Relaxed point defects in NaNbO2 (P63/mmc)

Each is one defect in a periodic cell, named by the atoms that it adds and removes. Nearby atoms may have rearranged, and its site needn't be the most stable one. Unless it was free, the lattice is the bulk crystal's, which may come from another functional.

One interstitial H atom (HNa24Nb24O48, charge -1), loosely relaxed in r2SCAN:
97
Lattice="8.871 5.1217 0 0 10.2434 0 0 0 11.5066" pbc="T T T"
Na 1.477 2.587 0.001
Na 2.965 5.112 0.019
Na 5.918 5.134 0.018
Na 8.848 5.109 0.001
Na 4.423 7.681 0.019
Na 2.976 10.227 0.002
Na 8.861 10.233 0.019
Na 5.907 10.254 0.02
Na 7.404 12.802 0.019
H 1.48 0.859 0.87
O 3.161 1.826 1.586
O 1.477 4.279 1.557
O 4.45 4.29 1.569
O 7.382 4.264 1.557
O 2.967 6.808 1.569
O 5.889 6.832 1.567
O 8.664 6.948 1.585
O 1.478 9.154 1.586
O 4.446 9.384 1.561
O 7.378 9.409 1.568
O 8.86 11.926 1.568
O 5.938 11.952 1.57
Nb 1.476 0.855 2.71
Nb 2.969 3.431 2.891
Nb 5.919 3.418 2.898
Nb 1.479 5.969 2.898
Nb 4.433 5.977 2.904
Nb 7.368 5.982 2.89
Nb 2.961 8.517 2.892
Nb 5.907 8.539 2.898
Nb 8.854 8.553 2.89
Nb 4.453 11.103 2.892
Nb 7.389 11.098 2.904
Nb 8.861 13.637 2.89
O 0.031 1.689 4.168
O 2.923 1.69 4.169
O 1.477 4.268 4.217
O 4.439 4.269 4.234
O 7.392 4.27 4.217
O 0 6.825 4.234
O 2.955 6.827 4.234
O 5.909 6.831 4.236
O 1.477 9.428 4.168
O 4.437 9.389 4.219
O 7.388 9.392 4.235
O 5.915 11.953 4.234
Na 0.012 0.008 5.713
Na 1.477 2.546 5.713
Na 4.42 2.553 5.737
Na 0.003 5.124 5.75
Na 2.951 5.124 5.75
Na 1.477 7.699 5.736
Na 7.405 7.674 5.736
Na 2.944 10.251 5.712
Na 7.387 12.807 5.749
Na 5.913 5.117 5.75
Na 4.438 7.686 5.751
Na 5.912 10.238 5.75
O 1.477 0.853 7.274
O 2.957 3.418 7.294
O 5.911 3.414 7.303
O 1.476 5.977 7.303
O 4.434 5.975 7.305
O 7.388 5.974 7.294
O 2.958 8.533 7.293
O 5.914 8.535 7.303
O 8.869 8.539 7.294
O 4.438 11.097 7.294
O 7.392 11.097 7.305
O 8.868 13.655 7.293
Nb 0.002 1.706 8.605
Nb 1.479 4.265 8.619
Nb 4.436 4.266 8.624
Nb 0.001 6.829 8.624
Nb 2.956 6.828 8.624
Nb 5.915 6.829 8.624
Nb 1.48 9.389 8.604
Nb 4.433 9.39 8.619
Nb 7.394 9.388 8.624
Nb 2.957 11.948 8.605
Nb 5.916 11.951 8.625
Nb 7.396 14.51 8.618
O 0 3.41 9.939
O 2.955 3.41 9.939
O 5.921 3.419 9.946
O 1.477 5.965 9.947
O 7.395 5.976 9.938
O 0.003 8.539 9.939
O 2.954 8.538 9.939
O 5.905 8.541 9.946
O 1.479 11.095 9.873
O 4.432 11.098 9.939
O 4.435 5.976 9.951
O 7.392 11.096 9.952
Na 4.469 2.58 11.498
Na 1.477 7.642 11.498
Na 7.357 7.702 11.496

One interstitial H atom (HNa24Nb24O48, atomic moments summing to 0.9 μB), loosely relaxed in r2SCAN:
97
Lattice="8.871 5.1217 0 0 10.2434 0 0 0 11.5066" pbc="T T T"
Na 4.436 2.565 0.009
Na 2.954 5.129 0.009
Na 5.9 5.122 0.002
Na 8.865 5.121 0.009
Na 1.472 7.696 0.004
Na 4.428 7.688 0.001
Na 7.383 7.685 0.011
Na 2.955 10.241 0.01
Na 5.928 10.236 0.014
Na 8.864 10.252 0.012
Na 7.384 12.808 0.001
O 2.953 1.71 1.554
O 1.475 4.27 1.552
O 4.431 4.271 1.555
O 7.386 4.272 1.551
O 2.951 6.833 1.552
O 5.908 6.831 1.551
O 8.868 6.832 1.552
O 1.474 9.393 1.555
O 4.434 9.391 1.555
O 7.393 9.39 1.556
O 5.912 11.952 1.554
O 8.867 11.955 1.552
Nb 1.473 0.859 2.875
Nb 2.951 3.416 2.875
Nb 5.909 3.416 2.875
Nb 1.473 5.978 2.875
Nb 4.43 5.98 2.875
Nb 7.386 5.979 2.875
Nb 2.953 8.539 2.875
Nb 5.91 8.537 2.875
Nb 8.869 8.538 2.875
Nb 4.431 11.101 2.875
Nb 7.388 11.1 2.875
Nb 8.864 13.661 2.875
O 2.954 1.71 4.197
O 1.476 4.27 4.198
O 4.431 4.271 4.195
O 7.387 4.272 4.198
O 2.952 6.833 4.198
O 5.909 6.83 4.199
O 8.868 6.831 4.198
O 1.474 9.393 4.195
O 4.435 9.391 4.196
O 7.393 9.39 4.194
O 5.912 11.952 4.196
O 8.867 11.955 4.198
Na 4.436 2.565 5.741
Na 2.955 5.128 5.742
Na 5.901 5.122 5.748
Na 8.865 5.121 5.741
Na 1.472 7.695 5.746
Na 4.429 7.687 5.748
Na 7.384 7.685 5.739
Na 2.955 10.241 5.74
Na 5.928 10.236 5.736
Na 8.865 10.251 5.739
Na 7.385 12.808 5.748
Na 1.477 2.562 5.757
O 2.971 3.438 7.284
O 5.913 3.417 7.305
O 1.467 5.99 7.301
O 4.425 5.979 7.305
O 7.379 5.981 7.305
O 2.954 8.536 7.304
O 5.914 8.533 7.302
O 8.829 8.56 7.287
O 1.468 11.071 7.286
O 4.476 11.073 7.263
O 7.395 11.099 7.302
O 8.864 13.665 7.304
H 1.5 2.53 8.628
Nb 1.46 4.325 8.628
Nb 4.433 4.264 8.628
Nb 7.387 4.267 8.628
Nb 2.953 6.838 8.628
Nb 5.901 6.828 8.628
Nb 8.823 6.821 8.628
Nb 1.483 9.392 8.628
Nb 4.45 9.38 8.628
Nb 7.384 9.395 8.628
Nb 3.074 11.885 8.629
Nb 5.93 11.942 8.628
Nb 8.866 11.966 8.628
O 2.972 3.438 9.972
O 5.912 3.417 9.951
O 1.467 5.989 9.956
O 4.426 5.979 9.951
O 7.379 5.981 9.952
O 2.954 8.536 9.953
O 5.914 8.533 9.954
O 8.83 8.561 9.97
O 1.468 11.071 9.971
O 4.476 11.073 9.994
O 7.395 11.099 9.954
O 8.864 13.665 9.952
Na 1.477 2.563 11.498

One interstitial H atom (HNa46Nb46O92, charge +1), relaxed in r2SCAN:
185
Lattice="11.828 5.1217 0 -2.957 5.1217 -11.5066 -4.4355 12.8042 0" pbc="T T T"
Na -2.956 5.124 -11.498
Na -1.472 7.679 -11.499
Na 1.48 7.684 -11.5
Na -2.95 10.236 -11.495
Na 0.001 10.243 -11.498
Na 2.957 10.247 -11.5
Na 5.913 10.248 -11.499
Na -4.427 12.809 -11.491
Na -1.478 12.806 -11.498
Na 1.473 12.801 -11.498
Na 4.43 12.799 -11.498
Na 7.396 12.801 -11.497
Na -5.907 15.372 -11.492
Na -2.951 15.369 -11.498
Na 0.001 15.363 -11.497
Na 2.96 15.355 -11.494
Na 5.917 15.353 -11.493
Na -4.434 17.924 -11.498
Na -1.48 17.925 -11.497
Na 1.471 17.928 -11.49
Na 4.438 17.929 -11.493
Na -0.005 20.491 -11.498
Na 2.947 20.493 -11.493
O -2.956 6.828 -9.951
O 0.002 6.828 -9.951
O 2.958 6.828 -9.952
O -1.478 9.387 -9.951
O 1.479 9.389 -9.951
O 4.436 9.391 -9.952
O 7.393 9.392 -9.954
O -2.957 11.949 -9.953
O -0.001 11.95 -9.952
O 2.956 11.951 -9.952
O 5.914 11.952 -9.952
O -4.433 14.513 -9.953
O -1.478 14.511 -9.953
O 1.479 14.51 -9.954
O 4.436 14.509 -9.953
O 7.394 14.51 -9.952
O -5.913 17.074 -9.953
O -2.957 17.072 -9.952
O -0.001 17.071 -9.953
O 2.957 17.072 -9.957
O 5.915 17.072 -9.956
O 1.477 19.635 -9.953
O 4.435 19.635 -9.956
Nb -1.478 5.975 -8.629
Nb 1.48 5.975 -8.629
Nb -2.957 8.535 -8.628
Nb 0 8.536 -8.629
Nb 2.957 8.536 -8.629
Nb 5.914 8.537 -8.63
Nb -4.436 11.097 -8.63
Nb -1.479 11.097 -8.63
Nb 1.478 11.097 -8.63
Nb 4.435 11.097 -8.629
Nb 7.392 11.098 -8.629
Nb -2.957 13.658 -8.63
Nb 0.001 13.657 -8.63
Nb 2.958 13.658 -8.631
Nb 5.914 13.658 -8.629
Nb -4.435 16.218 -8.629
Nb -1.478 16.218 -8.63
Nb 1.48 16.218 -8.631
Nb 4.436 16.219 -8.632
Nb 0.001 18.779 -8.63
Nb 2.957 18.78 -8.632
Nb 5.913 18.78 -8.632
Nb 4.435 21.341 -8.631
O -1.478 4.267 -7.307
O -2.956 6.828 -7.304
O 0.002 6.827 -7.306
O 2.958 6.828 -7.307
O 5.914 6.83 -7.309
O -1.477 9.39 -7.307
O 1.478 9.39 -7.307
O 4.435 9.391 -7.306
O 7.392 9.389 -7.307
O -2.958 11.952 -7.307
O 0 11.951 -7.307
O 2.956 11.951 -7.306
O 5.913 11.951 -7.305
O -4.436 14.511 -7.308
O -1.478 14.511 -7.308
O 1.48 14.511 -7.309
O 4.435 14.513 -7.308
O 7.392 14.512 -7.305
O -2.956 17.07 -7.308
O 0.001 17.071 -7.309
O 2.957 17.073 -7.31
O 5.913 17.075 -7.308
O 4.434 19.634 -7.31
Na 0.009 5.114 -5.763
Na 2.96 5.116 -5.762
Na -1.467 7.683 -5.768
Na 1.481 7.685 -5.762
Na 4.434 7.684 -5.762
Na 7.39 7.683 -5.763
Na 0 10.249 -5.762
Na 2.952 10.243 -5.763
Na 5.912 10.236 -5.766
Na 8.875 10.236 -5.767
Na -2.952 10.251 -5.77
Na -4.436 12.812 -5.763
Na -1.475 12.808 -5.762
Na 1.478 12.805 -5.762
Na 4.429 12.807 -5.769
Na 7.39 12.805 -5.768
Na -5.915 15.363 -5.763
Na -2.954 15.36 -5.76
Na 0.004 15.361 -5.76
Na 2.957 15.365 -5.763
Na 5.907 15.375 -5.769
Na 1.475 17.928 -5.762
Na 4.428 17.931 -5.762
O 0.001 3.41 -4.197
O -1.469 5.97 -4.194
O 1.482 5.975 -4.198
O 4.435 5.975 -4.198
O 7.391 5.975 -4.197
O -2.933 8.549 -4.202
O 0.003 8.539 -4.195
O 2.958 8.535 -4.198
O 5.916 8.535 -4.195
O 8.869 8.534 -4.195
O -1.476 11.097 -4.195
O 1.478 11.099 -4.197
O 4.43 11.094 -4.194
O 7.394 11.071 -4.2
O -2.955 13.658 -4.197
O 0.001 13.659 -4.196
O 2.957 13.661 -4.195
O 5.892 13.671 -4.201
O -1.478 16.217 -4.197
O 1.478 16.219 -4.197
O 4.433 16.219 -4.196
O 7.393 16.227 -4.195
O 5.911 18.78 -4.198
Nb 0.001 1.707 -2.876
Nb -1.469 4.252 -2.876
Nb 1.482 4.266 -2.876
Nb 4.435 4.268 -2.877
Nb 0.018 6.828 -2.876
Nb 2.959 6.827 -2.877
Nb 5.913 6.826 -2.877
Nb 8.869 6.827 -2.877
Nb -1.466 9.396 -2.877
Nb 1.481 9.39 -2.877
Nb 4.428 9.376 -2.877
Nb 7.393 9.377 -2.876
Nb 5.857 11.917 -2.876
Nb 8.933 11.916 -2.877
Nb -2.948 11.964 -2.877
Nb 0.001 11.954 -2.876
Nb 2.943 11.953 -2.876
H 7.392 12.805 -2.879
Nb -1.477 14.513 -2.876
Nb 1.476 14.515 -2.876
Nb 4.425 14.518 -2.877
Nb 7.394 14.58 -2.878
Nb 2.953 17.073 -2.877
Nb 5.905 17.086 -2.877
O 0.002 3.41 -1.555
O 2.958 3.414 -1.556
O -1.47 5.97 -1.558
O 1.482 5.975 -1.555
O 4.436 5.975 -1.557
O 7.391 5.975 -1.558
O 10.347 5.975 -1.556
O -2.934 8.549 -1.554
O 0.002 8.539 -1.558
O 2.957 8.535 -1.556
O 5.915 8.534 -1.558
O 8.869 8.533 -1.558
O -1.475 11.096 -1.559
O 1.479 11.099 -1.556
O 4.431 11.094 -1.559
O 7.395 11.072 -1.553
O -2.956 13.657 -1.556
O 0.001 13.659 -1.555
O 2.957 13.661 -1.558
O 5.893 13.671 -1.554
O 1.478 16.221 -1.557
O 4.433 16.219 -1.559
O 7.392 16.225 -1.559
